Relaxed point defects in AgHg2InS4 (I-4)

Each is one defect in a periodic cell, named by the atoms that it adds and removes. Nearby atoms may have rearranged, and its site needn't be the most stable one. Unless it was free, the lattice is the bulk crystal's, which may come from another functional.

Hg in place of one S atom (Ag6Hg13In6S23, charge -4), relaxed in r2SCAN+rVV10:
48
Lattice="2.9122 -8.7365 -5.8712 2.9122 8.7365 -5.8712 8.7365 -2.9122 5.8712" pbc="T T T"
Ag 5.875 -0.058 -11.561
Hg 6.154 -3.197 -8.815
In 8.682 -0.049 -8.702
Hg 5.813 2.836 -8.742
S 10.187 -1.539 -7.46
S 4.22 4.377 -7.453
S 4.562 -1.487 -7.376
S 7.293 1.391 -7.261
S 7.473 -4.388 -7.105
Hg 5.732 -5.737 -5.976
Hg 11.575 -0.101 -5.914
Ag 8.612 3.006 -5.745
Ag 8.905 -2.841 -5.65
Hg 5.76 -0.082 -5.634
S 10.29 1.556 -4.55
S 4.372 1.651 -4.453
S 4.319 -4.33 -4.36
S 13.068 -1.541 -4.358
S 4.499 7.254 -4.389
S 7.098 -7.355 -4.33
S 6.926 4.14 -4.304
S 10.356 -4.323 -4.199
S 7.369 -1.417 -4.232
Hg 2.826 0.102 -3.261
Hg 8.751 -5.862 -3.043
In 5.881 -2.918 -3.035
In 11.747 -2.962 -2.758
Hg 8.59 0.75 -2.446
In 5.831 2.118 -2.212
S 10.632 4.676 -1.811
S 4.261 -1.566 -1.694
S 10.241 -7.421 -1.53
S 7.146 -4.412 -1.514
S 10.313 -1.439 -1.527
S 1.406 1.411 -1.493
Hg 8.062 3.824 -1.239
Ag 5.425 0.081 -0.294
Ag 11.752 -5.896 -0.24
Hg 8.75 -2.871 -0.23
Hg 3.01 -3.098 -0.113
Ag 11.493 0.113 0.037
Hg 7.727 1.462 0.252
S 10.242 -4.455 1.217
S 7.262 -1.376 1.309
S 10.175 1.536 1.599
Hg 5.839 -3.108 2.356
In 8.8 -5.785 2.747
In 8.783 -0.056 2.875

Hg in place of one S atom (Ag6Hg13In6S23, charge +1, atomic moments summing to 0.6 μB), relaxed in r2SCAN+rVV10:
48
Lattice="2.9122 -8.7365 -5.8712 2.9122 8.7365 -5.8712 8.7365 -2.9122 5.8712" pbc="T T T"
Hg 5.977 -2.877 -8.698
S 4.322 -1.456 -7.352
S 10.127 -1.382 -7.357
S 7.341 1.48 -7.353
S 4.361 4.446 -7.387
S 7.441 -4.426 -7.341
Hg 5.833 -5.784 -5.951
Ag 8.709 -2.831 -5.886
Hg 5.741 0.124 -5.945
Ag 2.926 -2.893 -5.846
S 4.261 1.544 -4.489
S 7.198 4.376 -4.462
S 7.246 -7.296 -4.402
S 4.408 -4.316 -4.415
S 10.196 -4.243 -4.396
S 7.148 -1.478 -4.449
S 13.06 -1.486 -4.387
S 10.176 1.533 -4.416
S 4.357 7.397 -4.398
Hg 8.987 -0.343 -3.267
Hg 2.926 -5.814 -2.976
Hg 8.768 -5.83 -2.966
Hg 2.836 0.058 -3.006
In 5.824 2.838 -3.049
Hg 8.629 5.827 -2.963
In 5.804 -8.694 -2.94
In 5.812 -2.932 -2.937
In 11.688 -2.918 -2.915
In 11.613 2.903 -2.918
S 4.436 -1.399 -1.57
S 10.271 -7.263 -1.48
S 7.23 -4.357 -1.515
S 10.26 -1.494 -1.455
S 10.153 4.32 -1.5
S 1.384 1.451 -1.433
Hg 7.355 1.28 -1.229
Ag 11.629 0.113 -0.122
Hg 8.768 -8.705 -0.04
Ag 5.797 -5.762 -0.001
Hg 8.732 -2.985 -0.025
Hg 2.892 -2.78 -0.04
Ag 11.549 5.804 -0.036
Ag 5.589 -0.339 0.32
Hg 9.006 3.035 0.35
S 10.139 -4.452 1.489
S 7.381 -1.467 1.542
S 10.312 1.354 1.62
In 8.753 -0.001 2.988

Hg in place of one S atom (Ag6Hg13In6S23, charge -1, atomic moments summing to 0.6 μB), loosely relaxed in r2SCAN+rVV10:
48
Lattice="2.9122 -8.7365 -5.8712 2.9122 8.7365 -5.8712 8.7365 -2.9122 5.8712" pbc="T T T"
Hg 5.886 -2.845 -8.817
In 8.726 0.014 -8.765
Hg 5.851 2.875 -8.796
S 7.33 -4.381 -7.4
S 10.225 -1.435 -7.436
S 4.452 4.543 -7.41
S 4.35 -1.456 -7.313
S 7.344 1.437 -7.285
Ag 8.865 -2.967 -6.021
Hg 5.86 -5.747 -5.857
Ag 2.908 -2.901 -5.825
Hg 5.754 0.066 -5.786
Ag 8.711 2.958 -5.81
S 7.218 -1.646 -4.607
S 4.148 1.62 -4.631
S 10.314 1.53 -4.497
S 7.194 4.507 -4.538
S 13.153 -1.534 -4.412
S 4.36 7.451 -4.417
S 7.237 -7.262 -4.292
S 4.41 -4.28 -4.324
S 10.192 -4.213 -4.307
Hg 8.944 -0.294 -3.229
In 5.684 3.019 -3.231
Hg 2.929 0.129 -2.961
In 11.758 -2.95 -2.931
In 5.872 -2.847 -2.924
In 11.6 2.955 -2.916
Hg 8.711 -5.709 -2.81
Hg 8.831 5.55 -2.836
Hg 7.207 1.267 -1.887
S 10.311 -7.286 -1.499
S 10.411 -1.464 -1.482
S 4.634 -1.205 -1.508
S 7.218 -4.235 -1.377
S 1.409 1.407 -1.323
S 10.006 3.948 -1.335
Ag 11.552 0.36 -0.171
Ag 11.421 5.63 -0.204
Hg 8.823 -8.764 -0.058
Hg 2.978 -2.589 -0.115
Hg 8.874 -2.805 -0.005
Ag 5.947 0.019 0.324
Hg 7.836 2.137 0.594
S 10.188 -4.389 1.543
S 10.2 1.451 1.595
S 7.391 -1.536 1.656
In 8.859 -0.05 3.017

Hg in place of one In atom (Ag6Hg13In5S24, charge -1), relaxed in r2SCAN+rVV10:
48
Lattice="2.9122 -8.7365 -5.8712 2.9122 8.7365 -5.8712 8.7365 -2.9122 5.8712" pbc="T T T"
Hg 5.875 -2.949 -8.756
In 8.725 -0.013 -8.807
Hg 5.827 2.905 -8.779
S 4.31 -1.44 -7.371
S 10.164 -1.426 -7.371
S 4.307 4.405 -7.351
S 7.347 -4.329 -7.276
S 7.329 1.406 -7.339
Hg 5.841 -5.771 -5.907
Ag 2.917 -2.902 -5.868
Ag 8.767 -2.862 -5.847
Hg 5.758 0.01 -5.835
Hg 5.857 5.799 -5.837
S 4.314 1.506 -4.451
S 7.229 -7.331 -4.385
S 4.375 -4.315 -4.369
S 10.237 -4.318 -4.408
S 7.245 -1.495 -4.385
S 13.081 -1.503 -4.383
S 10.21 1.497 -4.391
S 7.311 4.315 -4.446
S 4.383 7.332 -4.393
Hg 8.75 -5.832 -2.977
Hg 2.929 0.014 -2.992
In 5.816 -2.899 -2.937
In 11.653 -2.926 -2.944
Hg 8.696 0.028 -2.9
Hg 5.821 2.887 -2.929
In 11.628 2.906 -2.931
S 10.26 -7.297 -1.489
S 7.247 -4.337 -1.514
S 4.403 -1.475 -1.492
S 10.243 -1.496 -1.51
S 1.414 1.474 -1.47
S 10.247 4.353 -1.475
S 7.238 1.411 -1.406
Ag 11.647 -11.642 -0.002
Hg 8.743 -8.728 -0.01
Ag 5.855 -5.83 -0.043
Hg 8.738 -2.905 -0.007
Ag 5.793 -0.037 0.031
Ag 11.602 0.015 -0.037
Hg 8.735 2.864 -0.039
S 10.143 -4.437 1.481
S 7.331 -1.395 1.499
S 10.185 1.42 1.506
Hg 5.81 -2.95 2.871
In 8.768 0.001 2.944

In in place of one S atom (Ag6Hg12In7S23, charge +1), loosely relaxed in r2SCAN+rVV10:
48
Lattice="2.9122 -8.7365 -5.8712 2.9122 8.7365 -5.8712 8.7365 -2.9122 5.8712" pbc="T T T"
Hg 6.115 -2.862 -8.674
S 9.992 -1.459 -7.353
S 4.352 4.569 -7.364
S 7.465 -4.492 -7.287
S 4.436 -1.46 -7.287
S 7.421 1.601 -7.349
Hg 5.712 0.323 -6.05
Hg 11.596 -0.135 -5.96
Hg 5.856 -5.896 -5.885
Ag 2.965 -2.95 -5.923
Ag 8.824 -3.033 -5.694
Ag 8.78 2.997 -5.692
S 7.153 4.65 -4.676
S 7.079 -1.506 -4.587
S 10.423 -4.462 -4.452
S 4.274 1.674 -4.516
S 4.414 -4.334 -4.407
S 4.312 7.472 -4.415
S 7.344 -7.281 -4.333
S 13.029 -1.458 -4.334
S 10.104 1.457 -4.181
In 5.82 3.072 -3.207
Hg 8.873 -1.043 -3.119
In 5.803 -8.646 -2.959
Hg 2.861 0.216 -2.984
Hg 2.881 -5.745 -2.924
Hg 8.817 -5.647 -2.936
In 11.755 -3.077 -2.945
In 5.785 -2.915 -2.944
In 8.339 2.252 -2.397
S 9.984 4.189 -1.665
S 4.599 -1.181 -1.625
S 7.235 -4.276 -1.451
S 10.164 -7.298 -1.383
S 10.461 -1.501 -1.4
S 1.332 1.287 -1.254
Hg 2.903 -2.453 -0.23
Ag 11.538 0.379 -0.011
Ag 11.236 5.631 -0.014
Hg 8.75 -2.896 0.052
Ag 5.889 -0.01 0.142
Hg 8.244 1.63 0.211
S 10.285 -4.371 1.438
S 7.444 -1.339 1.585
S 10.263 1.421 1.859
In 8.802 -5.726 2.846
Hg 5.729 -2.771 2.81
In 8.823 -0.019 3.221

In in place of one S atom (Ag6Hg12In7S23, charge +3), loosely relaxed in r2SCAN+rVV10:
48
Lattice="2.9122 -8.7365 -5.8712 2.9122 8.7365 -5.8712 8.7365 -2.9122 5.8712" pbc="T T T"
Hg 6.091 -2.883 -8.632
S 4.4 -1.437 -7.347
S 10.039 -1.42 -7.334
S 7.468 1.587 -7.319
S 4.486 4.472 -7.346
S 7.334 -4.551 -7.219
Hg 5.765 0.285 -6.078
Ag 3.029 3.092 -5.953
Hg 5.657 -6.014 -5.872
Ag 2.963 -2.885 -5.925
Ag 8.649 -2.906 -5.89
Ag 8.8 2.963 -5.585
S 7.038 -1.499 -4.554
S 4.373 -4.331 -4.47
S 7.163 4.5 -4.468
S 7.277 -7.334 -4.421
S 13.064 -1.479 -4.355
S 4.318 1.531 -4.432
S 4.335 7.397 -4.412
S 10.156 -4.178 -4.315
S 10.21 1.381 -4.215
Hg 8.779 -0.924 -3.068
In 5.676 3.021 -3.071
In 5.786 -8.669 -2.956
Hg 2.989 -5.823 -2.974
In 5.755 -2.967 -2.98
Hg 2.793 0.099 -2.97
Hg 8.662 -5.83 -2.932
In 11.716 -2.882 -2.837
In 8.372 2.259 -2.612
S 4.539 -1.274 -1.644
S 9.987 4.102 -1.63
S 10.229 -7.237 -1.477
S 7.148 -4.366 -1.486
S 1.223 1.335 -1.425
S 10.332 -1.458 -1.321
Hg 8.841 -8.86 -0.159
Hg 2.949 -2.542 -0.176
Hg 8.728 -3.095 -0.046
Ag 11.347 5.659 -0.036
Ag 5.681 -0.294 0.265
Hg 9.064 3.169 0.719
S 10.222 -4.445 1.457
S 7.469 -1.413 1.46
S 10.354 1.344 1.622
Hg 5.725 -2.613 2.792
In 8.881 -5.87 2.919
In 8.749 0.038 3.007

In in place of one S atom (Ag6Hg12In7S23, charge -1), loosely relaxed in r2SCAN+rVV10:
48
Lattice="2.9122 -8.7365 -5.8712 2.9122 8.7365 -5.8712 8.7365 -2.9122 5.8712" pbc="T T T"
Hg 5.933 -2.654 -8.873
Hg 5.867 2.86 -8.787
S 7.31 -4.299 -7.501
S 10.312 -1.346 -7.519
S 4.488 4.587 -7.434
S 4.378 -1.426 -7.3
S 7.371 1.439 -7.291
Ag 9.088 -3.089 -6.246
Hg 5.894 -5.666 -5.952
Ag 2.933 -2.907 -5.848
Hg 11.607 0.083 -5.818
Ag 8.771 2.931 -5.783
Hg 5.87 -0.011 -5.667
S 7.336 -1.813 -4.761
S 4.25 1.643 -4.703
S 13.178 -1.486 -4.468
S 7.18 4.466 -4.536
S 4.447 7.525 -4.507
S 7.299 -7.211 -4.383
S 4.422 -4.309 -4.35
S 10.161 1.443 -4.326
S 10.185 -4.096 -4.227
Hg 2.87 0.223 -3.138
In 5.733 2.945 -3.132
In 5.937 -2.859 -3.025
In 5.856 -8.64 -2.937
In 11.849 -2.866 -2.911
Hg 8.557 -0.409 -2.912
In 11.577 2.922 -2.948
Hg 8.833 5.576 -2.924
Hg 8.745 -5.719 -2.812
S 4.655 -1.161 -1.68
In 7.043 1.227 -1.554
S 10.277 -7.29 -1.476
S 10.521 -1.394 -1.475
S 7.216 -4.234 -1.394
S 1.437 1.432 -1.38
S 10.012 4.006 -1.375
Ag 11.435 5.674 -0.256
Hg 8.988 -2.831 -0.155
Hg 3.087 -2.582 -0.174
Ag 11.59 0.468 -0.142
Ag 5.704 -0.327 0.455
Hg 8.067 2.46 0.541
S 10.164 -4.42 1.509
S 7.497 -1.551 1.588
S 10.237 1.485 1.655
In 8.831 -0.012 3.02

In in place of one S atom (Ag6Hg12In7S23, charge -3), loosely relaxed in r2SCAN+rVV10:
48
Lattice="2.9122 -8.7365 -5.8712 2.9122 8.7365 -5.8712 8.7365 -2.9122 5.8712" pbc="T T T"
Ag 5.8 -0.064 -11.599
Hg 5.985 -3.099 -8.837
In 8.637 -0.064 -8.698
Hg 5.746 2.81 -8.707
S 10.144 -1.55 -7.412
S 4.503 -1.51 -7.351
S 4.196 4.424 -7.437
S 7.396 -4.408 -7.247
S 7.276 1.392 -7.247
Ag 3.032 -3.065 -6.052
Hg 11.515 -0.083 -5.852
Hg 5.84 -5.731 -5.832
Ag 8.922 -3.067 -5.716
Ag 8.57 2.977 -5.696
Hg 5.805 -0.12 -5.628
S 10.222 1.541 -4.46
S 4.416 1.623 -4.453
S 13.031 -1.561 -4.362
S 4.433 7.265 -4.399
S 7.149 -7.394 -4.263
S 4.335 -4.358 -4.289
S 7.414 -1.53 -4.305
S 6.95 4.25 -4.307
S 10.339 -4.538 -4.245
Hg 2.847 0.119 -3.202
In 5.882 -2.899 -2.992
Hg 8.661 -5.827 -2.861
In 11.709 -3.067 -2.855
Hg 8.5 0.513 -2.437
In 5.878 2.275 -2.321
S 4.338 -1.48 -1.637
S 10.339 -1.524 -1.584
S 10.219 -7.45 -1.476
Hg 8.367 3.736 -1.509
S 7.119 -4.369 -1.41
S 1.489 1.413 -1.402
Ag 5.514 0.288 -0.368
Hg 8.8 -2.863 -0.16
Hg 2.968 -3.014 -0.138
Ag 11.52 0.019 -0.004
In 7.827 1.633 0.125
S 10.302 -4.448 1.229
S 7.335 -1.253 1.28
S 10.108 1.389 1.566
Hg 5.7 -2.789 2.313
In 8.802 -5.752 2.717
In 8.793 -0.126 3.015
S 7.759 -3.876 3.883

In in place of one S atom (Ag6Hg12In7S23, charge +2, atomic moments summing to 0.6 μB), loosely relaxed in r2SCAN+rVV10:
48
Lattice="2.9122 -8.7365 -5.8712 2.9122 8.7365 -5.8712 8.7365 -2.9122 5.8712" pbc="T T T"
Hg 6.19 -2.905 -8.686
S 4.466 -1.49 -7.356
S 10.04 -1.423 -7.379
S 4.413 4.541 -7.372
S 7.466 -4.571 -7.294
S 7.458 1.605 -7.324
Hg 5.704 0.327 -6.105
Ag 2.986 -2.926 -5.956
Hg 5.777 -5.934 -5.939
Ag 14.202 -3.048 -5.901
Ag 8.684 -2.911 -5.867
Hg 11.627 -0.125 -5.947
Ag 8.795 2.94 -5.586
S 7.031 -1.485 -4.568
S 7.163 4.576 -4.562
S 4.398 -4.352 -4.469
S 4.313 1.631 -4.49
S 7.306 -7.277 -4.388
S 4.324 7.467 -4.427
S 10.19 -4.257 -4.333
S 13.054 -1.439 -4.332
S 10.113 1.412 -4.082
Hg 8.812 -1.088 -3.083
In 5.873 2.963 -3.139
In 5.796 -8.638 -2.964
In 5.748 -2.956 -2.981
Hg 2.827 0.173 -3.026
Hg 2.952 -5.765 -2.93
Hg 8.683 -5.765 -2.864
In 11.784 -3.002 -2.906
In 8.444 2.119 -2.218
S 4.536 -1.239 -1.667
S 10.044 4.236 -1.678
S 10.178 -7.282 -1.419
S 7.15 -4.308 -1.444
S 10.414 -1.521 -1.368
S 1.285 1.312 -1.359
Hg 2.93 -2.515 -0.182
Ag 11.637 0.282 -0.096
Hg 8.705 -2.99 0.023
Ag 5.689 -0.191 0.2
Hg 8.51 2.509 0.506
S 10.274 -4.408 1.395
S 7.449 -1.306 1.459
S 10.351 1.34 1.775
Hg 5.787 -2.72 2.784
In 8.851 -5.748 2.865
In 8.765 -0.005 3.108

In in place of one S atom (Ag6Hg12In7S23, charge -2, atomic moments summing to 0.7 μB), relaxed in r2SCAN+rVV10:
48
Lattice="2.9122 -8.7365 -5.8712 2.9122 8.7365 -5.8712 8.7365 -2.9122 5.8712" pbc="T T T"
Ag 5.797 -0.005 -11.558
Hg 5.962 -3.049 -8.787
In 8.67 -0.055 -8.769
Hg 5.748 2.814 -8.69
S 4.421 -1.482 -7.366
S 10.171 -1.495 -7.407
S 4.252 4.455 -7.398
S 7.394 -4.532 -7.332
S 7.322 1.388 -7.285
Ag 3.035 -3.106 -6.058
Ag 8.925 -3.119 -5.909
Hg 5.885 -5.811 -5.793
Hg 11.418 0.028 -5.752
Hg 5.829 -0.117 -5.694
Ag 8.634 2.902 -5.67
S 4.378 1.581 -4.503
S 7.266 -7.498 -4.392
S 7.381 -1.645 -4.441
S 12.996 -1.514 -4.355
S 6.999 4.322 -4.408
S 4.409 7.257 -4.399
S 4.353 -4.412 -4.323
S 10.194 -4.419 -4.155
S 10.077 1.461 -4.21
Hg 2.854 0.078 -3.162
In 5.879 -2.95 -3.02
Hg 8.564 -5.912 -2.804
In 11.658 -2.949 -2.827
In 5.999 2.443 -2.635
Hg 8.041 0.282 -2.425
S 4.475 -1.396 -1.648
S 10.215 -1.41 -1.582
Hg 8.452 3.656 -1.599
S 10.182 -7.472 -1.454
S 7.114 -4.381 -1.389
S 1.497 1.393 -1.4
Ag 5.962 0.203 -0.397
Hg 2.998 -2.859 -0.194
Hg 8.881 -2.948 -0.138
Ag 11.52 0.07 -0.033
In 7.82 2 0.453
S 10.314 -4.522 1.27
S 7.389 -1.326 1.287
S 10.089 1.38 1.602
Hg 5.7 -2.731 2.404
In 8.776 -5.779 2.767
In 8.765 -0.166 3.042
S 7.776 -3.863 3.919

In in place of one Ag atom (Ag5Hg12In7S24, charge +2), relaxed in r2SCAN+rVV10:
48
Lattice="2.9122 -8.7365 -5.8712 2.9122 8.7365 -5.8712 8.7365 -2.9122 5.8712" pbc="T T T"
Hg 5.7 -2.979 -8.738
S 7.302 -4.392 -7.363
S 10.079 -1.434 -7.358
S 4.298 4.34 -7.367
S 4.334 -1.39 -7.347
S 7.322 1.431 -7.332
Ag 8.687 -2.92 -5.89
Hg 5.821 0.022 -5.807
Ag 8.72 2.899 -5.835
Hg 5.913 -5.758 -5.738
S 13.083 -1.494 -4.457
S 7.293 -7.376 -4.396
S 4.369 -4.262 -4.414
S 10.182 -4.294 -4.41
S 7.25 -1.52 -4.388
S 4.367 1.522 -4.356
S 10.223 1.518 -4.359
S 7.248 4.32 -4.359
S 4.361 7.315 -4.43
In 11.645 -2.951 -2.955
Hg 3.003 -0.122 -2.996
Hg 8.739 -0.045 -2.959
In 5.803 -8.696 -2.94
Hg 3.012 -5.781 -2.91
Hg 8.722 -5.811 -2.935
In 5.836 -2.916 -2.923
In 5.817 2.906 -2.91
S 10.28 -7.272 -1.489
S 7.201 -4.379 -1.473
S 10.286 -1.484 -1.519
S 7.285 1.502 -1.508
S 10.237 4.355 -1.451
S 4.469 -1.471 -1.433
S 1.425 1.461 -1.436
Hg 8.64 -8.614 -0.13
Hg 2.98 -3.019 -0.108
Hg 8.749 -2.922 -0.094
Ag 11.639 -5.761 -0.021
Ag 5.91 0.032 -0.033
Ag 11.652 -0.043 -0.014
Hg 8.666 2.841 0.121
S 10.151 -4.395 1.475
S 7.337 -1.423 1.451
S 10.179 1.331 1.484
Hg 5.759 -2.798 2.846
In 8.782 -5.83 2.924
In 8.7 -0.022 2.94
In 8.736 -2.913 5.858

In in place of one Hg atom (Ag6Hg11In7S24, charge +1), loosely relaxed in r2SCAN+rVV10:
48
Lattice="2.9122 -8.7365 -5.8712 2.9122 8.7365 -5.8712 8.7365 -2.9122 5.8712" pbc="T T T"
Hg 5.881 -2.964 -8.85
In 8.742 -0.037 -8.782
Hg 5.756 2.949 -8.832
S 7.348 -4.418 -7.344
S 4.38 -1.38 -7.32
S 10.148 -1.446 -7.33
S 7.273 1.385 -7.303
S 4.299 4.399 -7.332
Hg 5.833 -5.855 -5.866
Ag 2.954 -2.897 -5.868
Ag 8.727 -2.914 -5.866
In 5.822 -0.001 -5.867
S 4.389 -4.336 -4.389
S 10.219 -4.31 -4.38
S 7.205 -1.456 -4.43
S 13.092 -1.527 -4.395
S 4.433 1.449 -4.431
S 10.22 1.512 -4.428
S 7.254 4.321 -4.397
S 4.378 7.354 -4.389
S 7.237 -7.337 -4.345
Hg 8.752 -5.835 -2.931
In 5.792 -2.918 -2.937
In 11.637 -2.891 -2.937
Hg 2.857 -0.075 -2.923
Hg 8.781 0.06 -2.919
In 5.851 2.91 -2.94
In 11.64 2.904 -2.948
S 10.287 -7.282 -1.475
S 7.209 -4.345 -1.506
S 4.432 -1.462 -1.476
S 10.219 -1.49 -1.481
S 1.423 1.481 -1.504
S 7.22 1.468 -1.473
S 10.255 4.34 -1.485
Hg 8.773 -8.728 -0.027
Ag 5.807 -5.816 -0.017
Hg 2.908 -2.895 0.001
Hg 8.679 -2.911 0.008
Ag 5.804 0.024 0.024
Ag 11.638 -0.032 -0.009
Hg 8.741 2.923 -0.005
S 10.15 -4.435 1.446
S 7.287 -1.386 1.486
S 10.179 1.402 1.479
Hg 5.835 -2.92 2.937
In 8.74 0.001 2.93
Ag 8.747 -2.902 5.833

Hg in place of one Ag atom (Ag15Hg33In16S64, charge +1), relaxed in r2SCAN+rVV10:
128
Lattice="11.6487 11.6487 0 -11.6487 11.6487 0 0 11.6487 11.7423" pbc="T T T"
Hg 2.924 8.757 0.007
Ag -5.803 11.658 0.003
Ag 0.002 11.658 0
Ag 5.806 11.657 0.002
Hg -2.907 14.567 0.009
Ag 5.822 17.486 0.023
Hg -8.649 14.625 0.063
Hg -2.96 20.363 0.051
S 1.476 4.431 1.473
S -1.479 7.216 1.482
S 4.352 7.214 1.472
S -4.339 10.235 1.482
S 1.477 10.242 1.484
S 7.286 10.249 1.488
S -7.286 13.031 1.489
S -1.48 13.036 1.482
S 4.336 13.044 1.48
S 10.143 13.094 1.491
S -4.357 16.066 1.474
S 1.475 16.06 1.485
S 7.297 16.056 1.502
S -1.48 18.848 1.471
S 4.338 18.876 1.496
S 1.482 21.85 1.484
In -2.903 5.817 2.934
Hg -5.808 8.741 2.941
Hg 0 8.736 2.931
In -2.906 11.635 2.936
In 2.914 11.639 2.936
In -8.733 11.651 2.932
Hg 5.796 14.549 2.944
Hg -0.009 14.554 2.934
In -8.728 17.476 2.938
In -2.918 17.452 2.937
In 2.906 17.46 2.934
In -2.917 23.274 2.938
Hg -11.6 14.607 2.984
Hg -5.807 14.567 2.961
Hg -0.056 20.337 2.978
Hg -5.844 20.374 2.954
S 1.515 7.255 4.387
S -1.509 10.202 4.394
S 4.318 10.219 4.401
S -4.301 13.066 4.395
S 1.527 13.086 4.386
S 7.352 13.082 4.375
S -7.338 16.032 4.394
S -1.505 16.032 4.394
S 4.317 16.044 4.395
S 10.139 16.034 4.399
S -4.301 18.903 4.387
S 1.518 18.903 4.388
S 7.345 18.895 4.385
S -1.498 21.876 4.393
S 4.303 21.853 4.377
S 1.506 24.707 4.385
Hg 0.011 11.662 5.832
Hg 0.003 5.851 5.877
Ag -2.913 8.739 5.868
Ag 2.907 8.753 5.874
Hg -5.835 11.653 5.859
Hg 5.846 11.666 5.866
Ag -8.742 14.561 5.868
Ag -2.899 14.561 5.876
Ag 2.918 14.58 5.869
Ag 8.728 14.575 5.874
Hg -5.815 17.484 5.873
Hg 0.01 17.474 5.875
Hg 5.834 17.488 5.871
Ag -2.905 20.403 5.869
Ag 2.921 20.391 5.874
Hg 0.008 23.309 5.913
S 4.39 13.157 7.348
S -1.427 18.979 7.346
S 7.255 21.774 7.345
S 1.421 27.597 7.344
S 1.419 10.14 7.353
S -1.416 13.139 7.355
S -4.389 15.943 7.352
S 1.436 15.943 7.36
S 7.25 15.954 7.351
S -7.262 18.982 7.353
S 4.397 18.979 7.352
S 10.211 18.992 7.364
S -4.393 21.778 7.353
S 1.439 21.769 7.353
S -1.446 24.806 7.353
S 4.387 24.796 7.351
Hg -2.969 11.696 8.755
In -0.008 14.556 8.803
Hg -8.731 17.452 8.784
Hg -2.925 17.488 8.784
Hg 2.895 17.494 8.793
In -11.629 20.372 8.806
In -5.811 20.367 8.808
In 0.003 20.376 8.809
In 5.825 20.381 8.809
Hg -8.685 23.242 8.763
Hg -2.914 23.291 8.809
Hg 2.905 23.299 8.809
In -5.816 26.194 8.808
In -0.001 26.196 8.807
In 5.814 26.204 8.804
Hg -2.904 29.103 8.796
S -1.382 16.004 10.248
S 4.423 15.994 10.234
S 7.244 18.949 10.248
S 10.212 21.801 10.248
S 1.464 13.146 10.252
S -4.419 18.937 10.274
S 1.411 18.954 10.266
S -7.205 21.809 10.271
S -1.392 21.814 10.256
S 4.429 21.814 10.254
S -4.417 24.77 10.263
S 1.403 24.77 10.264
S 7.216 24.77 10.274
S -1.401 27.628 10.255
S 4.432 27.645 10.264
S 1.394 30.574 10.256
Hg -0.004 11.68 11.734
Hg -2.956 14.649 11.679
Ag 0 17.501 11.737
Ag 5.828 17.486 11.717
Hg -8.705 20.335 11.691
Hg -2.897 20.396 11.736
Hg 2.913 26.225 11.735
Ag 0 29.106 11.739

Ag in place of one Hg atom (Ag17Hg31In16S64, charge -1), relaxed in r2SCAN+rVV10:
128
Lattice="11.6487 11.6487 0 -11.6487 11.6487 0 0 11.6487 11.7423" pbc="T T T"
Ag 0.007 0.035 0.012
Ag -0.005 5.812 0.03
Ag 5.821 5.831 -0.001
Hg -2.904 8.744 0.022
Hg 2.912 8.737 0.002
Hg -8.74 8.762 0.018
Hg 8.742 8.768 -0.001
Hg 2.88 3.009 0.084
Hg 8.784 14.509 0.087
S 1.43 4.419 1.531
S -1.493 7.215 1.496
S 4.343 7.218 1.482
S 1.468 10.238 1.486
S 7.286 10.236 1.48
S -4.352 10.252 1.484
S -7.314 13.033 1.467
S -1.487 13.047 1.482
S 4.34 13.049 1.491
S 10.199 13.029 1.514
S -4.351 16.062 1.491
S 1.478 16.066 1.482
S 7.299 16.081 1.465
S -1.481 18.873 1.481
S 4.34 18.866 1.484
S 1.483 21.901 1.494
In 2.885 5.811 2.915
Hg 5.81 8.737 2.93
In -2.915 11.647 2.942
In 2.905 11.642 2.933
In 8.751 11.645 2.907
Hg -5.866 14.55 2.926
Ag 11.639 14.55 2.933
Hg -0.008 14.566 2.936
Hg 5.851 14.578 2.931
In -2.911 17.472 2.932
In 2.913 17.466 2.941
Hg -0.021 20.426 2.941
Hg 5.821 20.388 2.941
Hg 0.009 8.701 2.952
In 8.737 17.446 2.96
In 2.909 23.312 2.964
S 10.133 15.994 4.344
S 1.522 24.765 4.349
S 1.521 7.245 4.41
S -1.506 10.213 4.388
S 4.306 10.213 4.394
S -4.315 13.085 4.387
S 1.508 13.077 4.388
S 7.345 13.072 4.373
S -7.342 16.044 4.385
S -1.509 16.044 4.395
S 4.317 16.036 4.395
S -4.308 18.907 4.384
S 1.507 18.907 4.377
S 7.334 18.909 4.388
S -1.525 21.869 4.407
S 4.319 21.853 4.397
Hg 11.563 17.438 5.791
Hg 0.07 23.353 5.791
Ag -2.911 8.746 5.875
Ag 2.906 8.746 5.879
Hg -5.835 11.664 5.873
Hg -0.007 11.661 5.883
Hg 5.835 11.67 5.853
Ag -8.761 14.573 5.855
Ag -2.913 14.573 5.877
Ag 2.907 14.575 5.878
Ag 8.76 14.567 5.852
Hg -5.832 17.483 5.853
Hg 0.01 17.496 5.879
Hg 5.84 17.486 5.878
Ag -2.915 20.4 5.878
Ag 2.905 20.397 5.874
S 7.263 15.943 7.346
S 1.411 21.777 7.348
S -1.416 24.785 7.333
S 1.402 27.617 7.331
S 1.434 10.142 7.364
S -1.436 13.16 7.367
S 4.392 13.151 7.35
S -4.401 15.964 7.352
S 1.427 15.959 7.364
S -7.26 18.975 7.357
S -1.444 18.975 7.362
S 4.387 18.976 7.359
S 10.226 18.98 7.351
S -4.403 21.785 7.354
S 7.254 21.786 7.359
S 4.381 24.815 7.354
Hg 2.892 11.683 8.828
In -0.001 14.561 8.829
Hg -2.91 17.457 8.828
Hg 2.911 17.478 8.831
Hg 8.729 17.484 8.787
In -5.828 20.38 8.808
In -0.005 20.381 8.811
In 5.824 20.382 8.809
Hg -2.901 23.311 8.785
Hg 2.897 23.292 8.783
Hg 8.719 23.31 8.832
In -5.825 26.204 8.804
In -0.002 26.201 8.79
In 5.823 26.21 8.809
Hg 2.874 29.114 8.781
In 0.002 32.028 8.808
S -1.4 27.638 10.246
S 4.412 27.647 10.247
S 1.419 13.156 10.289
S -1.418 15.973 10.28
S 4.427 15.979 10.259
S 1.384 18.942 10.274
S -4.42 18.957 10.264
S 7.229 18.951 10.263
S -7.231 21.814 10.253
S -1.409 21.812 10.259
S 4.416 21.815 10.255
S 10.261 21.823 10.258
S -4.417 24.771 10.256
S 1.399 24.774 10.257
S 7.222 24.793 10.274
S 1.406 30.603 10.27
Ag -5.83 17.487 11.733
Ag -5.831 23.31 11.732
Ag -0.004 23.307 11.739
Ag 5.821 23.313 11.739
Hg -2.915 26.231 11.736
Hg 2.919 26.216 11.737
Ag -0.006 29.13 11.738
